Relaxed point defects in Cu2InAlSeS3 (P1)

Each is one defect in a periodic cell, named by the atoms that it adds and removes. Nearby atoms may have rearranged, and its site needn't be the most stable one. Unless it was free, the lattice is the bulk crystal's, which may come from another functional.

P in place of one S atom (Al6Cu12In6PS17Se6, charge +1), loosely relaxed in r2SCAN:
48
Lattice="8.2124 -2.7113 5.4704 8.2123 2.72 -5.4722 2.6936 8.2472 5.4684" pbc="T T T"
In 10.926 2.931 -2.86
P 7.379 3.818 -1.66
Se 8.865 1.872 -1.599
Se 3.958 1.311 -1.391
Se 9.397 6.771 -1.427
S 12.276 4.235 -1.259
Al 13.554 2.821 -0.033
Cu 10.904 5.539 0.044
Cu 5.454 0.03 0.052
Al 7.963 2.986 0.39
S 1.303 1.562 1.086
S 9.488 9.525 1.087
S 12.16 1.518 1.219
S 4.095 4.051 1.244
S 14.998 4.07 1.202
S 6.767 7.027 1.226
S 12.154 7.065 1.26
S 6.659 1.497 1.395
S 9.559 4.175 1.381
Cu 16.314 2.706 2.47
Cu 10.662 8.209 2.529
In 13.678 0.051 2.601
Cu 10.787 2.697 2.597
In 13.608 5.573 2.606
In 8.186 0.071 2.746
Cu 5.277 2.745 2.717
In 8.151 5.673 2.791
Se 6.637 -1.418 4.132
S 9.604 1.535 4.142
Se 12.12 4.109 4.101
S 4.115 6.997 4.095
S 15.043 6.967 4.059
Se 6.641 4.126 4.178
S 9.605 7.077 4.203
Al 16.301 5.575 5.33
Al 10.906 0.153 5.364
Al 10.824 5.622 5.438
Cu 2.722 8.229 5.429
Cu 8.208 2.766 5.489
Al 5.312 5.646 5.46
Cu 13.911 7.974 5.703
Cu 13.387 3.07 5.811
S 9.446 4.315 6.686
S 6.747 6.873 6.735
S 12.237 6.876 6.699
Cu 8.036 5.508 8.027
Cu 13.519 5.499 8.01
In 10.894 2.88 8.112

P in place of one S atom (Al6Cu12In6PS17Se6, atomic moments summing to 0.8 μB), relaxed in r2SCAN:
48
Lattice="8.2124 -2.7113 5.4704 8.2123 2.72 -5.4722 2.6936 8.2472 5.4684" pbc="T T T"
In 10.836 2.888 -2.9
Se 3.938 1.341 -1.367
S 12.319 4.222 -1.362
Se 9.382 6.795 -1.375
Se 9.439 1.336 -1.337
S 6.836 4.217 -1.314
Cu 5.47 -0.001 0.009
Cu 10.975 -0.002 0.02
Cu 16.4 0.03 0.011
Al 8.114 2.833 -0.039
Al 13.548 2.871 -0.047
Cu 5.455 5.495 0.013
Cu 10.968 5.5 -0.011
S 6.722 1.54 1.223
S 12.207 1.55 1.227
P 1.135 1.572 1.193
S 4.069 4.088 1.214
S 9.531 4.115 1.204
S 14.978 4.122 1.218
S 6.691 7.017 1.24
S 12.16 7.049 1.219
S 9.488 9.542 1.213
In 13.647 0.113 2.649
Cu 5.307 2.735 2.593
Cu 16.239 2.721 2.584
Cu 10.8 2.78 2.555
In 13.604 5.625 2.647
Cu 10.774 8.253 2.614
In 8.188 0.135 2.65
In 8.154 5.585 2.659
Se 6.657 -1.365 4.105
S 9.61 1.561 4.085
Se 6.636 4.101 4.113
Se 12.126 4.118 4.113
S 4.089 6.999 4.148
S 9.57 6.999 4.129
S 15.052 6.996 4.132
Al 10.814 0.145 5.415
Al 5.356 5.621 5.447
Al 10.816 5.626 5.432
Al 16.27 5.591 5.425
Cu 8.203 2.77 5.462
S 9.445 4.302 6.691
S 6.781 6.845 6.712
S 12.245 6.857 6.7
In 10.901 2.862 8.107
Cu 8.035 5.494 8.059
Cu 13.492 5.508 8.077

P in place of one S atom (Al12Cu24In12PS35Se12, charge -1), relaxed in r2SCAN:
96
Lattice="8.2563 -8.2414 -5.4696 5.4748 5.4342 -10.9432 5.4311 5.533 10.9394" pbc="T T T"
S 12.381 -1.294 -12.286
Se 9.43 1.297 -12.298
Al 13.623 -2.678 -10.977
Al 8.12 2.81 -10.976
Cu 10.994 -0.039 -10.937
S 12.241 -3.978 -9.718
S 9.576 -1.432 -9.725
S 15.051 -1.426 -9.722
S 6.743 1.498 -9.715
S 12.202 1.524 -9.726
S 9.542 4.06 -9.718
Cu 10.827 -2.783 -8.353
Cu 5.333 2.698 -8.353
Cu 10.794 2.707 -8.359
In 8.193 0.061 -8.28
In 13.645 0.079 -8.3
In 8.164 5.595 -8.297
S 9.621 -4.018 -6.839
Se 6.687 -1.429 -6.827
Se 12.175 -1.422 -6.83
S 9.62 1.469 -6.82
S 15.095 1.47 -6.824
Se 6.682 4.066 -6.836
Se 12.157 4.052 -6.834
Al 10.909 -5.359 -5.486
Cu 8.269 -2.753 -5.464
Al 5.381 0.091 -5.511
Al 10.843 0.067 -5.5
Al 16.339 0.096 -5.509
Cu 2.755 2.718 -5.464
Cu 8.228 2.719 -5.473
Cu 13.709 2.719 -5.465
Al 10.842 5.551 -5.509
S 9.478 -6.709 -4.271
S 6.847 -4.153 -4.253
S 4.016 -1.234 -4.252
S 14.964 -1.201 -4.259
S 6.804 1.342 -4.258
S 12.293 1.323 -4.257
S 17.773 1.339 -4.254
S 12.275 6.8 -4.25
S 9.47 -1.201 -4.229
S 9.472 4.245 -4.25
S 14.938 4.262 -4.243
Cu 8.106 -5.5 -2.884
In 11.013 -2.749 -2.917
Cu 2.59 -0.038 -2.907
Cu 8.056 -0.01 -2.893
Cu 13.532 -0.038 -2.886
Cu 8.067 5.465 -2.912
Cu 13.527 5.457 -2.883
In 5.471 -2.651 -2.812
In 5.419 2.825 -2.789
In 10.908 2.806 -2.81
In 16.388 2.829 -2.808
In 10.885 8.311 -2.832
Se 9.424 -4.12 -1.359
Se 3.906 1.304 -1.377
Se 14.877 1.34 -1.362
S 6.895 4.236 -1.381
Se 9.391 6.823 -1.364
S 6.878 -1.234 -1.342
S 12.329 -1.249 -1.343
Se 9.4 1.329 -1.348
S 12.331 4.231 -1.348
Al 8.128 -2.632 -0.056
Al 13.583 -2.612 -0.062
Cu 10.975 -5.461 -0.008
Cu 0.01 -0.005 -0.009
Cu 5.48 0.018 0
Cu 10.963 0.002 0.002
Al 8.088 2.85 -0.038
Al 13.572 2.852 -0.036
Cu 5.483 5.457 0.019
Cu 10.944 5.487 0.005
S 12.222 -3.935 1.214
S 9.566 -1.401 1.213
S 6.732 1.531 1.236
S 12.184 1.554 1.217
P 4.184 4.066 1.189
S 9.523 4.1 1.218
Cu 10.81 -2.746 2.576
In 8.189 0.1 2.639
In 13.643 0.118 2.643
Cu 5.277 2.737 2.592
Cu 10.777 2.749 2.579
In 8.116 5.587 2.654
Se 12.14 -1.376 4.103
S 9.604 1.51 4.125
Se 6.66 4.085 4.142
S 9.566 6.997 4.114
S 4.13 1.505 4.153
Al 10.845 0.134 5.436
Cu 8.219 2.755 5.482
S 6.769 6.852 6.681
S 6.834 4.278 9.585
